Relaxed surfaces of Cs2CuSbCl6 (Fm-3m)

Miller indices refer to the conventional cell with roughly a = 10.3 Å. A slab's termination, or an adsorbate's site, needn't be the most stable one. Unless it was free, the lattice is the bulk crystal's, which may come from another functional.

A (111) slab (36 Cl, 12 Cs, 6 Cu and 6 Sb atoms), relaxed in r2SCAN with the first 38 atoms held:
60
Lattice="7.353 0 0 0 12.7357 0 0 0 34.391" pbc="T T F"
Cs 0 0 12.693
Cl 1.781 3.217 12.74
Cl 5.572 3.217 12.74
Cl 0 6.302 12.74
Cs 3.676 6.368 12.693
Cl 1.896 9.585 12.74
Cl 5.457 9.585 12.74
Cl 3.676 12.669 12.74
Cu 0 4.245 14.194
Cu 3.676 10.613 14.194
Cl 0 2.189 15.648
Cl 1.781 5.273 15.648
Cl 5.572 5.273 15.648
Cl 3.676 8.557 15.648
Cl 1.896 11.641 15.648
Cl 5.457 11.641 15.648
Cs 3.676 2.123 15.695
Cs 0 8.49 15.695
Sb 0 0 17.195
Sb 3.676 6.368 17.195
Cl 1.896 1.094 18.743
Cl 5.457 1.094 18.743
Cs 0 4.245 18.696
Cl 3.676 4.179 18.743
Cl 1.781 7.462 18.743
Cl 5.572 7.462 18.743
Cl 0 10.547 18.743
Cs 3.676 10.613 18.696
Cu 3.676 2.123 20.197
Cu 0 8.49 20.197
Cs 0 0 21.698
Cl 3.676 0.066 21.651
Cl 1.896 3.151 21.651
Cl 5.457 3.151 21.651
Cl 0 6.434 21.651
Cs 3.676 6.368 21.698
Cl 1.781 9.519 21.651
Cl 5.572 9.519 21.651
Cl 0 10.401 9.081
Cu 0 12.55 9.317
Cl 1.825 1.083 9.458
Cl 5.528 1.083 9.458
Cs 0 4.243 9.698
Cl 3.676 4.235 9.739
Cl 1.817 7.297 9.732
Cl 5.536 7.297 9.732
Cs 3.676 10.513 9.804
Sb 0 8.37 11.107
Sb 3.676 2.188 11.181
Sb 3.676 10.548 23.21
Sb 0 4.366 23.284
Cs 3.676 2.223 24.587
Cl 1.817 5.439 24.659
Cl 5.536 5.439 24.659
Cs 0 8.493 24.693
Cl 3.676 8.501 24.652
Cl 1.825 11.653 24.933
Cl 5.528 11.653 24.933
Cu 0 0.185 25.074
Cl 0 2.335 25.31

A (111) slab (18 Cl, 6 Cs, 3 Cu and 3 Sb atoms), relaxed in r2SCAN with the first 15 atoms held:
30
Lattice="7.353 0 0 -3.6765 6.3678 0 0 0 32.9369" pbc="T T F"
Cs 0 0 12.693
Cl -1.781 3.217 12.74
Cl 1.781 3.217 12.74
Cl 0 6.302 12.74
Cu 0 4.245 14.194
Cl 0 2.189 15.648
Cl -1.781 5.273 15.648
Cl 1.781 5.273 15.648
Cs 3.676 2.123 15.695
Sb 0 0 17.195
Cl 1.896 1.094 18.743
Cl 5.457 1.094 18.743
Cs 0 4.245 18.696
Cl 3.676 4.179 18.743
Cu 3.676 2.123 20.197
Cu 0 0 9.331
Cl 1.893 1.093 9.375
Cl 5.459 1.093 9.375
Cl 3.676 4.181 9.375
Cs 0 4.245 9.691
Sb 3.676 2.123 11.269
Cl 3.676 0.107 21.55
Cl 1.931 3.131 21.55
Cl 5.422 3.131 21.55
Cs 0 0 21.781
Sb 0 4.245 23.311
Cs 3.676 2.123 24.528
Cl 0 2.172 24.704
Cl -1.795 5.282 24.704
Cl 1.795 5.282 24.704

A (210) slab (30 Cl, 10 Cs, 5 Cu and 5 Sb atoms), relaxed in r2SCAN with the first 14 atoms held:
50
Lattice="10.3986 0 0 -5.1993 11.626 0 0 0 28.0786" pbc="T T F"
Cl 0 11.554 12.84
Cl 0 0.073 12.913
Cs -2.6 5.813 12.877
Cs 2.6 5.813 12.877
Cu 0 2.325 14.039
Cl 2.519 2.325 14.039
Sb 5.199 2.325 14.039
Cl 7.88 2.325 14.039
Cl 0 8.174 13.967
Cl 5.199 8.102 14.112
Cl 0 4.578 15.166
Cl 5.199 4.723 15.238
Cs -2.6 10.463 15.202
Cs 2.6 10.463 15.202
Cl 0.199 2.116 8.127
Cs -2.599 8.093 8.411
Cl 7.587 4.291 8.608
Sb 0.148 4.388 9.04
Cl -0.185 10.479 8.963
Cl 2.553 4.391 9.424
Cl 5.348 10.37 9.355
Cu 6.066 4.849 10.03
Cs 7.698 0.808 10.231
Cu 0.631 8.975 10.32
Cs 2.667 0.93 10.545
Cl -0.097 6.833 10.465
Cl 5.168 6.833 10.454
Cl -0.259 3.458 11.265
Cl 5.258 3.363 11.546
Cl 2.429 9.209 11.643
Sb 5.2 9.238 11.745
Cl -2.672 9.195 11.763
Sb 0 7.038 16.334
Cl -2.528 7.081 16.315
Cl 2.77 7.068 16.435
Cl 5.14 1.288 16.533
Cl 0.259 1.192 16.814
Cs 7.732 3.72 17.534
Cl 0.032 9.444 17.624
Cl 5.296 9.444 17.613
Cs 2.7 3.843 17.847
Cu 4.568 7.302 17.758
Cu -0.867 11.427 18.049
Cl 7.846 0.26 18.655
Cl -0.149 5.907 18.724
Sb 10.25 0.263 19.038
Cl 5.384 5.797 19.116
Cl 2.812 0.359 19.47
Cs -2.6 8.183 19.668
Cl -0.199 2.534 19.951

A (311) slab (48 Cl, 16 Cs, 8 Cu and 8 Sb atoms), relaxed in r2SCAN with the first 22 atoms held:
80
Lattice="12.7357 0 0 4.2452 14.0798 0 0 0 28.9212" pbc="T T F"
Sb 10.613 0.64 12.893
Sb 12.736 7.68 12.893
Cl 7.462 5.43 13.603
Cl 9.585 12.47 13.603
Cs 6.368 1.92 13.677
Cl 12.802 1.96 13.701
Cl 13.83 5.37 13.701
Cs 8.49 8.96 13.677
Cl 14.925 9 13.701
Cl 15.953 12.41 13.701
Cu 2.123 3.2 14.461
Cu 4.245 10.24 14.461
Cl 3.151 1.03 15.22
Cl 4.179 4.44 15.22
Cs 10.613 4.48 15.244
Cl 5.273 8.07 15.22
Cl 6.302 11.48 15.22
Cs 12.736 11.52 15.244
Cl 9.519 0.97 15.318
Cl 11.641 8.01 15.318
Sb 6.368 5.76 16.028
Sb 8.49 12.8 16.028
Cl 1.637 1.723 8.501
Cl 4.734 11.796 8.573
Cl 11.795 11.78 8.646
Cu 4.954 13.908 8.89
Cl 3.042 4.911 9.04
Cl 4.057 8.338 9.051
Cs 8.317 1.304 9.187
Cs 10.444 8.386 9.202
Cl 9.286 4.883 9.399
Sb 4.066 2.748 9.508
Sb 6.126 9.548 9.528
Cu 10.052 12.331 9.819
Cl 11.564 0.389 10.303
Cl 5.206 0.323 10.469
Cl 6.089 3.837 10.524
Cs 12.493 3.929 10.532
Cl 13.606 7.379 10.497
Cl 7.197 7.506 10.532
Cl 8.412 10.922 10.486
Cs 14.623 10.932 10.49
Cu 8.489 5.123 11.484
Cl 3.029 2.772 11.733
Cl 5.25 10.082 11.761
Cs 4.171 6.422 12.098
Cl 12.766 13.483 12.147
Cl 9.473 2.879 12.206
Cl 10.535 6.444 12.224
Cl 11.663 9.87 12.162
Cs 6.473 13.404 12.163
Cl 8.569 6.996 16.698
Cl 9.631 10.561 16.715
Cs 12.631 0.036 16.758
Cl 7.44 3.57 16.759
Cs 2.197 7.018 16.823
Cl 10.582 14.037 16.774
Cl 1.118 3.358 17.16
Cl 3.339 10.668 17.189
Cu 10.615 8.317 17.437
Cs 4.481 2.508 18.431
Cl 10.691 2.518 18.435
Cl 11.906 5.934 18.389
Cl 5.497 6.061 18.424
Cs 6.611 9.511 18.39
Cl 13.015 9.603 18.397
Cl 13.897 13.117 18.452
Cl 7.539 13.051 18.618
Cu 9.051 1.109 19.102
Sb 12.978 3.892 19.393
Sb 15.038 10.691 19.414
Cl 9.818 8.557 19.523
Cs 8.659 5.054 19.719
Cs 10.786 12.136 19.734
Cl 2.311 5.102 19.87
Cl 3.326 8.529 19.881
Cu 5.659 13.612 20.031
Cl 1.634 1.644 20.348
Cl 7.308 1.66 20.276
Cl 4.73 11.717 20.421

A (100) slab (18 Cl, 6 Cs, 3 Cu and 3 Sb atoms), relaxed in r2SCAN:
30
Lattice="7.353 0 0 0 7.353 0 0 0 32.1401" pbc="T T F"
Cl 0.057 0.23 8.204
Cs 3.598 0.322 8.376
Cl 5.384 5.217 9.86
Cl 1.882 5.576 10.642
Sb 7.35 7.241 10.69
Cl 1.63 1.74 10.904
Cl 5.248 1.746 10.938
Cu 4.508 3.893 11.324
Cl 3.599 3.744 13.343
Cs 0.026 3.567 13.492
Cs 3.605 7.336 13.496
Cl 7.331 7.197 13.636
Cl 5.556 1.747 16.042
Cl 5.524 5.48 16.038
Cl 1.779 1.747 16.067
Sb 3.667 3.664 16.057
Cl 1.811 5.479 16.071
Cu 7.343 7.328 16.058
Cl 0.007 7.198 18.476
Cs 7.306 3.567 18.62
Cs 3.732 7.34 18.619
Cl 3.737 3.749 18.778
Cu 2.816 3.901 20.786
Cl 5.709 1.736 21.212
Cl 2.087 1.752 21.182
Sb 7.343 7.238 21.429
Cl 5.46 5.576 21.478
Cl 1.958 5.22 22.264
Cs 3.743 0.332 23.741
Cl 7.285 0.23 23.913
